Relaxed crystal structures

Lu2NiCoO6 (P21/c), relaxed in r2SCAN+U:
{"group": "P2_1/n", "cell": {"a": 5.114, "b": 5.499, "c": 7.355, "beta": 90.37}, "sites": [["Lu", "4e", 0.9773, 0.0771, 0.2508], ["Co", "2c", 0.5, 0, 0.5], ["Ni", "2b", 0.5, 0, 0], ["O", "4e", 0.1141, 0.4618, 0.2416], ["O", "4e", 0.6983, 0.3151, 0.0545], ["O", "4e", 0.6798, 0.2969, 0.4407]]}

Lu2NiCoO6 (P21/c), relaxed in HSE06:
{"group": "P2_1/n", "cell": {"a": 5.124, "b": 5.482, "c": 7.352, "beta": 90.41}, "sites": [["Lu", "4e", 0.9781, 0.0754, 0.2509], ["Co", "2c", 0.5, 0, 0.5], ["Ni", "2b", 0.5, 0, 0], ["O", "4e", 0.1119, 0.4622, 0.2393], ["O", "4e", 0.702, 0.3162, 0.0536], ["O", "4e", 0.6781, 0.2929, 0.4411]]}

Lu2CoGaO6 (P21/c), relaxed in r2SCAN+U:
{"group": "P2_1/n", "cell": {"a": 5.128, "b": 5.441, "c": 7.379, "beta": 89.57}, "sites": [["Lu", "4e", 0.9792, 0.0725, 0.2499], ["Co", "2c", 0.5, 0, 0.5], ["Ga", "2b", 0.5, 0, 0], ["O", "4e", 0.1116, 0.4635, 0.2467], ["O", "4e", 0.6947, 0.3062, 0.0559], ["O", "4e", 0.6877, 0.3009, 0.4435]]}

Bi2CoHfO6 (R3), relaxed in r2SCAN+U:
{"group": "R3", "cell": {"a": 5.741, "c": 14.313}, "sites": [["Bi", "3a", 0, 0, 0], ["Bi", "3a", 0, 0, 0.5012], ["Co", "3a", 0, 0, 0.2202], ["Hf", "3a", 0, 0, 0.7177], ["O", "9b", 0.4285, 0.0317, 0.9472], ["O", "9b", 0.9808, 0.5682, 0.4474]]}

Lu2CoGaO6 (P31m), relaxed in r2SCAN+U:
{"group": "P31m", "cell": {"a": 5.964, "c": 11.45}, "sites": [["Lu", "1a", 0, 0, 0.272], ["Lu", "1a", 0, 0, 0.7787], ["Lu", "2b", "1/3", "2/3", 0.2277], ["Lu", "2b", "1/3", "2/3", 0.7328], ["Co", "3c", 0.3348, 0, -0.0014], ["Ga", "3c", 0.6662, 0, 0.4992], ["O", "3c", 0.3039, 0, 0.1622], ["O", "3c", 0.3626, 0, 0.839], ["O", "1a", 0, 0, 0.9783], ["O", "2b", "1/3", "2/3", 0.0238], ["O", "3c", 0.6949, 0, 0.6651], ["O", "3c", 0.6392, 0, 0.3362], ["O", "1a", 0, 0, 0.4767], ["O", "2b", "1/3", "2/3", 0.521]]}
